Relaxed structures: Fm-3m HgF2(100) on F-43m BN(100)

4 cells of HgF2(100) on 10 of BN(100), with [011] along [02-1]; the film is strained by +3.0% and +3.0% in the plane and −2.7% along its normal. The learned potential PET-MAD placed the film on the substrate, for up to three pairs of terminations. DFT then relaxed up to 6 Å on each side of the interface, with the rest of the substrate held and the rest of the film rigid, and the same atoms of each slab alone.

The strained slab of Fm-3m HgF2(100) alone (64 F and 32 Hg atoms), relaxed in r2SCAN+rVV10:
96
Lattice="-2.5531 7.6592 0 -7.6592 -2.5531 0 0 0 34.56" pbc="T T F"
F -5.469 1.469 6.593
F -1.639 2.754 6.594
F -9.025 4.558 6.652
F -5.206 5.838 6.658
Hg -6.978 0.965 7.794
Hg -3.15 2.26 7.797
Hg -7.512 5.052 7.85
Hg -3.682 6.337 7.843
F -8.46 0.47 9.159
F -4.635 1.759 9.159
F -7.263 2.996 9.249
F -9.873 4.273 9.227
F -6.046 5.532 9.23
F -5.979 -0.814 9.256
F -2.162 0.464 9.251
F -3.428 4.286 9.254
Hg -7.662 -1.381 10.587
Hg -3.838 -0.103 10.584
Hg -8.944 2.442 10.585
Hg -5.108 3.72 10.59
F -5.534 -0.672 11.932
F -8.12 0.593 11.92
F -1.714 0.6 11.93
F -4.295 1.871 11.925
F -6.816 3.155 11.933
F -9.387 4.426 11.929
F -2.982 4.429 11.937
F -5.558 5.699 11.931
Hg -6.218 1.227 13.268
Hg -2.389 2.503 13.268
Hg -7.495 5.056 13.268
Hg -3.666 6.333 13.268
F -5.58 -0.688 14.616
F -8.133 0.588 14.616
F -1.751 0.588 14.616
F -4.304 1.865 14.616
F -6.857 3.142 14.616
F -9.41 4.418 14.616
F -3.027 4.418 14.616
F -5.58 5.695 14.616
Hg -7.495 -1.326 15.964
Hg -3.665 -0.05 15.964
Hg -8.772 2.503 15.964
Hg -4.942 3.78 15.964
F -5.58 -0.688 17.312
F -8.133 0.588 17.312
F -1.751 0.588 17.312
F -4.304 1.865 17.312
F -6.857 3.142 17.312
F -9.41 4.418 17.312
F -3.027 4.418 17.312
F -5.58 5.695 17.312
Hg -6.218 1.227 18.66
Hg -2.389 2.503 18.66
Hg -7.495 5.056 18.66
Hg -3.666 6.333 18.66
F -5.58 -0.688 20.008
F -8.133 0.588 20.008
F -1.751 0.588 20.008
F -4.304 1.865 20.008
F -6.857 3.142 20.008
F -9.41 4.418 20.008
F -3.027 4.418 20.008
F -5.58 5.695 20.008
Hg -7.495 -1.326 21.356
Hg -3.665 -0.05 21.356
Hg -8.772 2.503 21.356
Hg -4.942 3.78 21.356
F -5.58 -0.688 22.704
F -8.133 0.588 22.704
F -1.751 0.588 22.704
F -4.304 1.865 22.704
F -6.857 3.142 22.704
F -9.41 4.418 22.704
F -3.027 4.418 22.704
F -5.58 5.695 22.704
Hg -6.417 1.159 24.049
Hg -2.588 2.436 24.049
Hg -7.694 4.989 24.049
Hg -3.864 6.265 24.049
F -6.097 -0.862 25.417
F -8.563 0.442 25.379
F -2.267 0.414 25.417
F -4.734 1.718 25.379
F -7.373 2.968 25.417
F -3.544 4.244 25.417
F -9.84 4.271 25.379
F -6.01 5.548 25.379
Hg -7.57 -1.351 26.817
Hg -3.741 -0.075 26.817
Hg -8.847 2.478 26.817
Hg -5.017 3.755 26.817
F -5.281 -0.596 27.998
F -1.452 0.681 27.998
F -6.558 3.234 27.998
F -2.728 4.51 27.998

The interface (80 B, 64 F, 32 Hg and 80 N atoms), relaxed in r2SCAN+rVV10:
256
Lattice="-2.5531 7.6592 0 -7.6592 -2.5531 0 0 0 50.4" pbc="T T F"
B -5.109 0.002 7.089
B -0.003 0.002 7.089
B -7.662 2.555 7.089
B -2.556 2.555 7.089
B -5.109 5.108 7.089
N -7.661 -1.284 7.473
N -5.107 -1.267 7.47
N -7.66 1.286 7.47
N -5.107 1.27 7.473
N -2.554 1.286 7.47
N -7.661 3.823 7.473
N -5.107 3.839 7.47
N -2.554 3.823 7.473
N -5.107 6.376 7.473
N -2.554 6.392 7.47
B -6.383 -1.276 8.377
B -3.828 -1.276 8.377
B -6.382 1.277 8.377
B -3.83 1.277 8.377
B -1.276 1.277 8.377
B -8.935 3.831 8.377
B -6.383 3.83 8.377
B -3.828 3.83 8.377
B -1.277 3.83 8.377
B -3.83 6.383 8.377
N -6.395 0 9.284
N -3.817 0 9.285
N -1.289 0 9.284
N -8.948 2.553 9.284
N -6.37 2.553 9.285
N -3.842 2.553 9.284
N -1.264 2.553 9.285
N -8.923 5.106 9.285
N -6.395 5.106 9.284
N -3.817 5.106 9.285
B -7.658 0.001 10.192
B -5.106 0 10.191
B -2.552 0.001 10.192
B 0 0 10.191
B -7.659 2.553 10.191
B -5.105 2.554 10.192
B -2.553 2.553 10.191
B -7.658 5.107 10.192
B -5.106 5.106 10.191
B -2.552 5.107 10.192
N -7.659 -1.276 11.081
N -5.106 -1.276 11.081
N -7.659 1.276 11.081
N -5.106 1.277 11.081
N -2.553 1.276 11.081
N -7.659 3.83 11.081
N -5.106 3.83 11.081
N -2.553 3.83 11.081
N -5.106 6.383 11.081
N -2.553 6.383 11.081
B -6.383 -1.276 11.984
B -3.83 -1.276 11.984
B -6.383 1.276 11.984
B -3.83 1.276 11.984
B -1.276 1.277 11.984
B -8.936 3.83 11.984
B -6.383 3.83 11.984
B -3.83 3.83 11.984
B -1.276 3.83 11.984
B -3.83 6.383 11.984
N -6.383 0 12.886
N -3.83 0 12.886
N -1.276 0 12.886
N -8.936 2.553 12.886
N -6.383 2.553 12.886
N -3.83 2.553 12.886
N -1.276 2.553 12.886
N -8.936 5.106 12.886
N -6.383 5.106 12.886
N -3.83 5.106 12.886
B -7.659 0 13.789
B -5.106 0 13.789
B -2.553 0 13.789
B 0 0 13.789
B -7.659 2.553 13.789
B -5.106 2.553 13.789
B -2.553 2.553 13.789
B -7.659 5.106 13.789
B -5.106 5.106 13.789
B -2.553 5.106 13.789
N -7.659 -1.276 14.692
N -5.106 -1.276 14.692
N -7.659 1.276 14.692
N -5.106 1.277 14.692
N -2.553 1.276 14.692
N -7.659 3.83 14.692
N -5.106 3.83 14.692
N -2.553 3.83 14.692
N -5.106 6.383 14.692
N -2.553 6.383 14.692
B -6.383 -1.276 15.594
B -3.83 -1.276 15.594
B -6.383 1.276 15.594
B -3.83 1.276 15.594
B -1.276 1.277 15.594
B -8.936 3.83 15.594
B -6.383 3.83 15.594
B -3.83 3.83 15.594
B -1.276 3.83 15.594
B -3.83 6.383 15.594
N -6.383 0 16.497
N -3.83 0 16.497
N -1.276 0 16.497
N -8.936 2.553 16.497
N -6.383 2.553 16.497
N -3.83 2.553 16.497
N -1.276 2.553 16.497
N -8.936 5.106 16.497
N -6.383 5.106 16.497
N -3.83 5.106 16.497
B -7.659 0.001 17.407
B -5.107 0.001 17.394
B -2.551 0 17.396
B -7.661 2.557 17.405
B -5.112 2.552 17.402
B -2.549 2.557 17.393
B -7.66 5.102 17.412
B -5.109 5.104 17.395
B -2.549 5.11 17.409
B -2.551 7.651 17.398
N -7.656 -1.295 18.288
N -5.109 -1.259 18.291
N -7.659 1.303 18.314
N -5.113 1.263 18.298
N -2.545 1.292 18.279
N -7.665 3.804 18.32
N -5.116 3.834 18.291
N -2.542 3.826 18.299
N -5.108 6.372 18.279
N -2.549 6.391 18.311
B -6.387 -1.276 19.211
B -3.816 -1.261 19.21
B -6.385 1.272 19.241
B -3.814 1.279 19.198
B -1.271 1.262 19.207
B -6.373 3.832 19.25
B -3.844 3.825 19.2
B -1.275 3.821 19.24
B -3.849 6.381 19.223
B -8.948 3.838 19.264
N -3.83 2.56 20.049
N -6.469 -0.004 20.086
N -3.761 0.001 20.065
N -1.35 -0.005 20.081
N -1.176 2.546 20.069
N -8.856 5.111 20.09
N -6.464 5.113 20.08
N -3.844 5.108 20.059
N -9.058 2.563 20.196
N -6.272 2.56 20.156
B -2.56 0.145 20.842
B -5.004 2.408 20.835
B -7.659 -0.139 20.896
B -2.688 4.946 20.855
B -7.655 5.32 20.857
F -2.584 0.603 22.103
F -4.974 1.965 22.107
Hg -7.725 2.517 22.144
F -2.705 4.433 22.093
F -7.671 5.892 22.059
Hg -7.779 -0.737 22.927
F -6.238 4.186 23.341
F -4.111 6.193 23.519
Hg -3.497 -0.851 23.98
Hg -4.356 3.611 24.03
F -7.069 1.704 24.073
F -8.94 3.836 24.155
F -5.566 -0.894 24.441
F -2.314 3.65 24.523
F -3.917 1.351 24.615
F -0.588 0.961 24.841
Hg -7.448 4.532 25.647
Hg -3.059 6.083 25.624
Hg -5.968 0.832 25.924
F -5.269 5.198 25.888
Hg -2.139 2.039 26.172
F -6.555 2.825 27.044
F -5.173 -1.183 27.113
F -1.585 -0.056 27.157
F -7.821 0.201 27.188
F -4.106 1.466 27.235
F -9.132 4.022 27.188
F -2.896 4.119 27.15
Hg -7.265 -1.743 28.525
Hg -3.436 -0.467 28.525
Hg -8.542 2.086 28.525
Hg -4.712 3.363 28.525
F -5.35 -1.105 29.873
F -7.903 0.172 29.873
F -1.521 0.172 29.873
F -4.074 1.448 29.873
F -6.627 2.725 29.873
F -9.18 4.001 29.873
F -2.797 4.001 29.873
F -5.35 5.278 29.873
Hg -5.989 0.81 31.221
Hg -2.159 2.086 31.221
Hg -7.265 4.64 31.221
Hg -3.436 5.916 31.221
F -5.35 -1.105 32.569
F -7.903 0.172 32.569
F -1.521 0.172 32.569
F -4.074 1.448 32.569
F -6.627 2.725 32.569
F -9.18 4.001 32.569
F -2.797 4.001 32.569
F -5.35 5.278 32.569
Hg -7.265 -1.743 33.917
Hg -3.436 -0.467 33.917
Hg -8.542 2.086 33.917
Hg -4.712 3.363 33.917
F -5.35 -1.105 35.264
F -7.903 0.172 35.264
F -1.521 0.172 35.264
F -4.074 1.448 35.264
F -6.627 2.725 35.264
F -9.18 4.001 35.264
F -2.797 4.001 35.264
F -5.35 5.278 35.264
Hg -5.989 0.81 36.612
Hg -2.159 2.086 36.612
Hg -7.265 4.64 36.612
Hg -3.436 5.916 36.612
F -5.35 -1.105 37.961
F -7.903 0.172 37.961
F -1.521 0.172 37.961
F -4.074 1.448 37.961
F -6.627 2.725 37.961
F -9.18 4.001 37.961
F -2.797 4.001 37.961
F -5.35 5.278 37.961
Hg -7.464 -1.811 39.306
Hg -3.634 -0.534 39.306
Hg -8.741 2.019 39.306
Hg -4.911 3.295 39.306
F -5.78 -1.252 40.636
F -1.951 0.025 40.636
F -7.057 2.578 40.636
F -3.228 3.854 40.636
F -8.42 -0.002 40.674
F -4.59 1.274 40.674
F -9.697 3.827 40.674
F -5.867 5.104 40.674
Hg -6.064 0.785 42.074
Hg -2.234 2.062 42.074
Hg -7.341 4.615 42.074
Hg -3.511 5.891 42.074
F -7.604 0.264 43.255
F -3.775 1.54 43.255
F -8.881 4.093 43.255
F -5.051 5.37 43.255
